Relaxed structures from a DFT study of Ti(HN(CH3)2)(N(CH3)2)(NH) adsorbed on N/Ti-terminated TiN(100)

They can include metastable forms and reference structures, such as a clean host or a free molecule. Learned potentials proposed many of the starting structures, and made any amorphous part.

A slab (C4H14N51Ti49), relaxed in rev-vdW-DF2 with the first 48 atoms held:
118
Lattice="10.7848 0 0 -4.148 9.9552 0 0 0 25" pbc="T T F"
N 0.01 0 6
Ti 2.084 0.415 6
N 4.158 0.83 6
Ti 6.232 1.244 6
N 8.306 1.659 6
Ti -0.405 2.074 6
N 1.669 2.489 6
Ti 3.743 2.904 6
N 5.817 3.318 6
Ti 7.891 3.733 6
N -0.82 4.148 6
Ti 1.254 4.563 6
N 3.328 4.978 6
Ti 5.402 5.392 6
N 7.476 5.807 6
Ti -1.234 6.222 6
N 0.84 6.637 6
Ti 2.914 7.052 6
N 4.988 7.466 6
Ti 7.062 7.881 6
N -1.649 8.296 6
Ti 0.425 8.711 6
N 2.499 9.126 6
Ti 4.573 9.54 6
Ti 0.01 0 8.115
N 2.084 0.415 8.115
Ti 4.158 0.83 8.115
N 6.232 1.244 8.115
Ti 8.306 1.659 8.115
N -0.405 2.074 8.115
Ti 1.669 2.489 8.115
N 3.743 2.904 8.115
Ti 5.817 3.318 8.115
N 7.891 3.733 8.115
Ti -0.82 4.148 8.115
N 1.254 4.563 8.115
Ti 3.328 4.978 8.115
N 5.402 5.392 8.115
Ti 7.476 5.807 8.115
N -1.234 6.222 8.115
Ti 0.84 6.637 8.115
N 2.914 7.052 8.115
Ti 4.988 7.466 8.115
N 7.062 7.881 8.115
Ti -1.649 8.296 8.115
N 0.425 8.711 8.115
Ti 2.499 9.126 8.115
N 4.573 9.54 8.115
N 0.009 0.001 10.245
Ti 2.05 0.402 10.228
N 4.153 0.83 10.238
Ti 6.26 1.252 10.211
Ti -0.425 2.042 10.23
N 1.665 2.487 10.238
Ti 3.748 2.911 10.209
N 5.818 3.316 10.238
Ti 7.893 3.693 10.229
N -0.819 4.144 10.242
Ti 1.257 4.567 10.214
N 3.328 4.976 10.24
Ti 5.398 5.385 10.21
N 7.478 5.802 10.24
Ti -1.232 6.23 10.209
N 0.837 6.635 10.24
Ti 2.912 7.05 10.229
N 4.989 7.471 10.244
Ti 7.056 7.912 10.223
N -1.652 8.296 10.235
Ti 0.419 8.703 10.213
N 2.501 9.13 10.241
N 8.305 1.659 10.263
Ti 4.59 9.569 10.348
Ti 4.138 0.841 12.218
Ti 1.677 2.507 12.223
Ti 5.8 3.318 12.227
Ti -0.81 4.154 12.227
Ti 3.318 4.962 12.235
Ti 7.492 5.792 12.221
Ti 0.829 6.62 12.234
Ti 5.006 7.385 12.23
Ti -1.639 8.281 12.227
Ti 2.417 9.123 12.227
N 6.195 1.239 12.337
N -0.388 2.092 12.349
Ti 0.086 0.01 12.353
N 2.109 0.417 12.377
Ti 8.286 1.722 12.409
N 3.74 2.904 12.386
N 7.885 3.752 12.391
N 1.252 4.561 12.39
N 5.403 5.385 12.393
N -1.233 6.218 12.387
N 2.91 7.048 12.439
N 7.067 7.859 12.365
N 0.42 8.71 12.391
N 4.573 9.524 12.464
Ti 4.697 9.75 14.412
H 3.108 7.619 14.522
N 8.23 1.468 14.552
N 0.073 0.003 14.67
H 0.122 2.103 14.84
H 6.967 7.86 14.887
H 1.72 1.294 15.038
H 7.907 2.308 15.036
H -2.312 8.799 14.987
C 0.632 1.225 15.253
C -3.394 8.805 15.257
H 1.652 9.325 15.289
N 3.418 8.162 15.356
H 4.948 6.736 15.67
C 2.217 8.723 16.015
C 4.152 7.237 16.242
H 0.514 1.237 16.355
H 1.567 7.919 16.403
H -3.444 8.824 16.366
H 3.48 6.465 16.656
H 2.523 9.375 16.845
H 4.605 7.794 17.076

A slab (C4H14N51Ti49, net moment 0.4 μB), relaxed in rev-vdW-DF2 with the first 48 atoms held:
118
Lattice="10.7848 0 0 -4.148 9.9552 0 0 0 25" pbc="T T F"
N 0.01 0 6
Ti 2.084 0.415 6
N 4.158 0.83 6
Ti 6.232 1.244 6
N 8.306 1.659 6
Ti -0.405 2.074 6
N 1.669 2.489 6
Ti 3.743 2.904 6
N 5.817 3.318 6
Ti 7.891 3.733 6
N -0.82 4.148 6
Ti 1.254 4.563 6
N 3.328 4.978 6
Ti 5.402 5.392 6
N 7.476 5.807 6
Ti -1.234 6.222 6
N 0.84 6.637 6
Ti 2.914 7.052 6
N 4.988 7.466 6
Ti 7.062 7.881 6
N -1.649 8.296 6
Ti 0.425 8.711 6
N 2.499 9.126 6
Ti 4.573 9.54 6
Ti 0.01 0 8.115
N 2.084 0.415 8.115
Ti 4.158 0.83 8.115
N 6.232 1.244 8.115
Ti 8.306 1.659 8.115
N -0.405 2.074 8.115
Ti 1.669 2.489 8.115
N 3.743 2.904 8.115
Ti 5.817 3.318 8.115
N 7.891 3.733 8.115
Ti -0.82 4.148 8.115
N 1.254 4.563 8.115
Ti 3.328 4.978 8.115
N 5.402 5.392 8.115
Ti 7.476 5.807 8.115
N -1.234 6.222 8.115
Ti 0.84 6.637 8.115
N 2.914 7.052 8.115
Ti 4.988 7.466 8.115
N 7.062 7.881 8.115
Ti -1.649 8.296 8.115
N 0.425 8.711 8.115
Ti 2.499 9.126 8.115
N 4.573 9.54 8.115
N 0.01 0.003 10.238
Ti 2.082 0.441 10.229
N 4.157 0.835 10.247
Ti 6.221 1.275 10.214
N 8.307 1.663 10.242
Ti -0.383 2.082 10.231
Ti 7.857 3.724 10.229
N -0.824 4.147 10.241
Ti 1.276 4.541 10.236
N 3.33 4.977 10.238
Ti 5.395 5.362 10.222
N 7.477 5.807 10.241
Ti -1.229 6.217 10.211
N 0.838 6.632 10.238
Ti 2.912 7.044 10.211
N 4.99 7.467 10.235
Ti 7.065 7.885 10.211
N -1.65 8.297 10.236
Ti 0.423 8.714 10.217
N 2.501 9.132 10.237
Ti 4.573 9.551 10.21
N 1.673 2.492 10.251
Ti 3.747 2.917 10.312
N 5.813 3.316 10.272
Ti 4.18 0.744 12.247
Ti 8.314 1.65 12.229
Ti -0.83 4.162 12.228
Ti 7.471 5.817 12.232
Ti 0.823 6.652 12.228
Ti 5.007 7.493 12.218
Ti -1.662 8.284 12.224
Ti 2.515 9.123 12.222
Ti -4.142 9.944 12.23
N 6.242 1.22 12.341
Ti 3.32 5.083 12.274
N 5.416 5.433 12.346
N 2.083 0.395 12.362
N -0.422 2.068 12.39
Ti 1.605 2.457 12.366
N 3.726 2.916 12.399
N 7.9 3.739 12.398
N 1.238 4.583 12.374
N -1.235 6.223 12.384
N 2.916 7.074 12.401
N 7.063 7.883 12.387
N 0.426 8.707 12.394
N 4.573 9.543 12.384
Ti 5.867 3.325 12.483
Ti 3.681 3.241 14.333
N 5.53 3.143 14.52
N 1.73 2.472 14.679
H 0.735 4.338 14.812
H 2.423 0.487 14.956
H -0.326 2.919 15.028
H 3.875 6.564 15.036
H 0.648 0.665 15.06
H 6.305 2.763 15.071
C 0.686 3.326 15.244
C 1.621 1.155 15.302
H 5.262 5.681 15.728
C 4.217 5.973 15.897
N 3.398 4.747 15.988
H 2.409 5.019 15.986
H 1.67 1.222 16.41
H 0.76 3.398 16.352
H 4.138 6.58 16.818
H 4.726 3.689 17.226
C 3.675 4.005 17.235
H 3.037 3.11 17.285
H 3.493 4.623 18.132

A slab (C4H14N51Ti49), relaxed in rev-vdW-DF2 with the first 48 atoms held:
118
Lattice="10.7848 0 0 -4.148 9.9552 0 0 0 25" pbc="T T F"
N 0.01 0 6
Ti 2.084 0.415 6
N 4.158 0.83 6
Ti 6.232 1.244 6
N 8.306 1.659 6
Ti -0.405 2.074 6
N 1.669 2.489 6
Ti 3.743 2.904 6
N 5.817 3.318 6
Ti 7.891 3.733 6
N -0.82 4.148 6
Ti 1.254 4.563 6
N 3.328 4.978 6
Ti 5.402 5.392 6
N 7.476 5.807 6
Ti -1.234 6.222 6
N 0.84 6.637 6
Ti 2.914 7.052 6
N 4.988 7.466 6
Ti 7.062 7.881 6
N -1.649 8.296 6
Ti 0.425 8.711 6
N 2.499 9.126 6
Ti 4.573 9.54 6
Ti 0.01 0 8.115
N 2.084 0.415 8.115
Ti 4.158 0.83 8.115
N 6.232 1.244 8.115
Ti 8.306 1.659 8.115
N -0.405 2.074 8.115
Ti 1.669 2.489 8.115
N 3.743 2.904 8.115
Ti 5.817 3.318 8.115
N 7.891 3.733 8.115
Ti -0.82 4.148 8.115
N 1.254 4.563 8.115
Ti 3.328 4.978 8.115
N 5.402 5.392 8.115
Ti 7.476 5.807 8.115
N -1.234 6.222 8.115
Ti 0.84 6.637 8.115
N 2.914 7.052 8.115
Ti 4.988 7.466 8.115
N 7.062 7.881 8.115
Ti -1.649 8.296 8.115
N 0.425 8.711 8.115
Ti 2.499 9.126 8.115
N 4.573 9.54 8.115
Ti 2.084 0.38 10.23
N 4.157 0.826 10.242
Ti 6.233 1.247 10.212
N 8.305 1.657 10.234
Ti -0.409 2.072 10.21
N 1.669 2.487 10.241
Ti 3.743 2.912 10.209
N 5.814 3.317 10.238
Ti 7.888 3.736 10.222
Ti 1.245 4.595 10.228
N 3.326 4.978 10.236
Ti 5.402 5.387 10.212
N 0.839 6.638 10.246
Ti 2.883 7.039 10.23
N 4.984 7.465 10.242
Ti 7.088 7.882 10.215
Ti 0.407 8.679 10.233
N 2.495 9.123 10.237
Ti 4.577 9.542 10.209
N -4.138 9.954 10.236
N -0.821 4.155 10.251
N 7.481 5.81 10.258
Ti -1.22 6.25 10.347
N -1.65 8.297 10.258
Ti 10.773 0.002 12.224
Ti 4.169 0.84 12.227
Ti 8.293 1.647 12.225
Ti 1.678 2.48 12.223
Ti 5.812 3.303 12.233
Ti -0.823 4.07 12.245
Ti 3.342 4.962 12.227
Ti 4.974 7.474 12.226
Ti 2.508 9.143 12.223
Ti 7.402 5.786 12.267
N 7.027 7.882 12.339
N 0.444 8.733 12.347
N 2.075 0.44 12.39
N 6.229 1.242 12.39
N -0.411 2.07 12.392
N 3.741 2.901 12.385
N 7.883 3.716 12.395
N 1.258 4.543 12.368
N 5.399 5.387 12.394
Ti 0.917 6.641 12.352
N 2.939 7.054 12.379
Ti -1.677 8.372 12.377
N 4.569 9.54 12.384
N -1.227 6.227 12.461
Ti -1.133 6.501 14.414
N -1.721 8.169 14.565
N 0.884 6.636 14.666
H 1.056 8.727 14.832
H 0.926 4.528 14.927
H -2.052 9.073 14.908
H 2.519 5.302 15.015
H 8.359 3.511 15.052
H 2.599 7.826 15.063
C 1.446 5.436 15.28
C 1.506 7.821 15.257
H 7.619 5.635 15.717
C 8.66 3.903 16.034
N -2.21 5.379 16.007
H -1.087 3.601 16.234
H 1.393 5.484 16.388
H 1.364 7.846 16.358
H 8.011 3.479 16.82
C -1.939 5.98 17.332
H -2.095 7.064 17.272
H -0.893 5.785 17.606
H 8.194 5.551 18.112

A slab (C4H14N51Ti49), relaxed in rev-vdW-DF2 with the first 48 atoms held:
118
Lattice="10.7848 0 0 -4.148 9.9552 0 0 0 25" pbc="T T F"
N 0.01 0 6
Ti 2.084 0.415 6
N 4.158 0.83 6
Ti 6.232 1.244 6
N 8.306 1.659 6
Ti -0.405 2.074 6
N 1.669 2.489 6
Ti 3.743 2.904 6
N 5.817 3.318 6
Ti 7.891 3.733 6
N -0.82 4.148 6
Ti 1.254 4.563 6
N 3.328 4.978 6
Ti 5.402 5.392 6
N 7.476 5.807 6
Ti -1.234 6.222 6
N 0.84 6.637 6
Ti 2.914 7.052 6
N 4.988 7.466 6
Ti 7.062 7.881 6
N -1.649 8.296 6
Ti 0.425 8.711 6
N 2.499 9.126 6
Ti 4.573 9.54 6
Ti 0.01 0 8.115
N 2.084 0.415 8.115
Ti 4.158 0.83 8.115
N 6.232 1.244 8.115
Ti 8.306 1.659 8.115
N -0.405 2.074 8.115
Ti 1.669 2.489 8.115
N 3.743 2.904 8.115
Ti 5.817 3.318 8.115
N 7.891 3.733 8.115
Ti -0.82 4.148 8.115
N 1.254 4.563 8.115
Ti 3.328 4.978 8.115
N 5.402 5.392 8.115
Ti 7.476 5.807 8.115
N -1.234 6.222 8.115
Ti 0.84 6.637 8.115
N 2.914 7.052 8.115
Ti 4.988 7.466 8.115
N 7.062 7.881 8.115
Ti -1.649 8.296 8.115
N 0.425 8.711 8.115
Ti 2.499 9.126 8.115
N 4.573 9.54 8.115
N 0.012 0.004 10.242
Ti 2.106 0.423 10.232
Ti -0.439 2.065 10.229
N 1.665 2.488 10.242
Ti 3.766 2.881 10.237
N 5.819 3.318 10.238
Ti 7.884 3.704 10.222
N -0.82 4.147 10.241
Ti 1.26 4.557 10.211
N 3.327 4.973 10.237
Ti 5.401 5.384 10.21
N 7.479 5.808 10.238
Ti -1.231 6.225 10.21
N 0.839 6.638 10.236
Ti 2.911 7.056 10.218
N 4.989 7.473 10.236
Ti 7.062 7.892 10.209
N -1.649 8.299 10.238
Ti 0.422 8.737 10.229
N 2.497 9.131 10.246
Ti 4.561 9.572 10.213
N 4.162 0.832 10.251
Ti 6.234 1.258 10.309
N 8.302 1.657 10.272
Ti 1.66 2.503 12.229
Ti -0.826 4.156 12.233
Ti 3.311 4.992 12.226
Ti 7.496 5.835 12.222
Ti 0.827 6.625 12.223
Ti 5.003 7.465 12.22
Ti -1.653 8.284 12.23
Ti 2.521 9.039 12.244
Ti -4.129 9.946 12.228
Ti 5.812 3.426 12.277
N 7.907 3.774 12.348
N 4.582 9.516 12.341
N 2.067 0.408 12.391
Ti 4.093 0.794 12.365
N 6.212 1.257 12.399
N -0.397 2.079 12.397
N 3.727 2.924 12.375
N 1.254 4.564 12.383
N 5.405 5.416 12.401
N -1.233 6.224 12.387
N 2.915 7.047 12.396
N 7.061 7.885 12.384
N 0.424 8.69 12.362
Ti 8.355 1.661 12.484
Ti 6.154 1.602 14.329
N 8.009 1.466 14.517
N 4.237 0.806 14.678
H 3.253 2.673 14.821
H 2.186 1.253 15.038
H 0.801 8.783 14.957
H 8.772 1.052 15.059
H 5.321 4.907 15.063
H -0.972 8.95 15.086
C 3.197 1.662 15.249
C 0 9.448 15.311
H 7.092 3.451 15.674
N 6.14 3.19 15.965
C 5.31 4.402 16.039
H 4.275 4.126 16.281
H 3.284 1.736 16.354
H 0.068 9.526 16.417
H 5.677 5.096 16.818
H 6.912 1.639 17.167
C 6.228 2.494 17.261
H 5.232 2.126 17.545
H 6.595 3.158 18.064

A slab (C4H14N51Ti49), relaxed in rev-vdW-DF2 with the first 48 atoms held:
118
Lattice="10.7848 0 0 -4.148 9.9552 0 0 0 25" pbc="T T F"
N 0.01 0 6
Ti 2.084 0.415 6
N 4.158 0.83 6
Ti 6.232 1.244 6
N 8.306 1.659 6
Ti -0.405 2.074 6
N 1.669 2.489 6
Ti 3.743 2.904 6
N 5.817 3.318 6
Ti 7.891 3.733 6
N -0.82 4.148 6
Ti 1.254 4.563 6
N 3.328 4.978 6
Ti 5.402 5.392 6
N 7.476 5.807 6
Ti -1.234 6.222 6
N 0.84 6.637 6
Ti 2.914 7.052 6
N 4.988 7.466 6
Ti 7.062 7.881 6
N -1.649 8.296 6
Ti 0.425 8.711 6
N 2.499 9.126 6
Ti 4.573 9.54 6
Ti 0.01 0 8.115
N 2.084 0.415 8.115
Ti 4.158 0.83 8.115
N 6.232 1.244 8.115
Ti 8.306 1.659 8.115
N -0.405 2.074 8.115
Ti 1.669 2.489 8.115
N 3.743 2.904 8.115
Ti 5.817 3.318 8.115
N 7.891 3.733 8.115
Ti -0.82 4.148 8.115
N 1.254 4.563 8.115
Ti 3.328 4.978 8.115
N 5.402 5.392 8.115
Ti 7.476 5.807 8.115
N -1.234 6.222 8.115
Ti 0.84 6.637 8.115
N 2.914 7.052 8.115
Ti 4.988 7.466 8.115
N 7.062 7.881 8.115
Ti -1.649 8.296 8.115
N 0.425 8.711 8.115
Ti 2.499 9.126 8.115
N 4.573 9.54 8.115
Ti 2.086 0.375 10.229
N 4.158 0.825 10.242
Ti 6.235 1.249 10.214
N 8.305 1.658 10.24
Ti -0.409 2.067 10.21
N 1.671 2.483 10.24
Ti 3.746 2.911 10.209
N 5.815 3.317 10.24
Ti 7.889 3.732 10.229
N -0.818 4.152 10.243
Ti 1.249 4.593 10.223
N 3.326 4.978 10.235
Ti 5.397 5.385 10.213
N 7.479 5.811 10.242
N 0.839 6.638 10.245
Ti 2.88 7.038 10.228
N 4.982 7.466 10.238
Ti 7.09 7.888 10.211
Ti 0.405 8.679 10.23
N 2.495 9.124 10.238
Ti 4.578 9.547 10.209
N -4.137 9.953 10.238
Ti -1.217 6.25 10.348
N -1.65 8.296 10.264
Ti 10.778 0 12.227
Ti 4.168 0.836 12.228
Ti 8.296 1.644 12.235
Ti 1.685 2.473 12.221
Ti 5.807 3.301 12.234
Ti -0.801 4.066 12.229
Ti 3.339 4.963 12.227
Ti 7.394 5.804 12.227
Ti 4.967 7.478 12.219
Ti 2.507 9.143 12.223
N 7.025 7.875 12.337
N 0.442 8.729 12.349
N 2.078 0.433 12.391
N 6.23 1.242 12.39
N -0.404 2.067 12.393
N 3.744 2.9 12.387
N 7.888 3.729 12.44
N 1.26 4.541 12.365
N 5.398 5.391 12.391
Ti 0.916 6.648 12.352
N 2.939 7.054 12.377
Ti -1.669 8.359 12.407
N 4.569 9.541 12.386
N -1.233 6.206 12.464
Ti -1.109 6.432 14.412
H 8.097 4.295 14.519
N -1.728 8.101 14.558
N 0.903 6.643 14.669
H 0.943 8.744 14.841
H 1.171 4.546 14.884
H 2.672 5.492 14.982
H 2.546 7.942 15.031
H -2.059 8.949 15.021
C 1.591 5.493 15.254
H 6.643 5.986 15.324
C 1.459 7.868 15.251
N 8.415 4.831 15.354
H -0.831 3.407 15.63
C 7.22 5.377 16.035
C -1.619 3.898 16.22
H 6.578 4.564 16.419
H 1.543 5.511 16.363
H 1.346 7.878 16.354
H 8.502 3.119 16.635
H 7.532 6.018 16.871
H -1.157 4.448 17.053
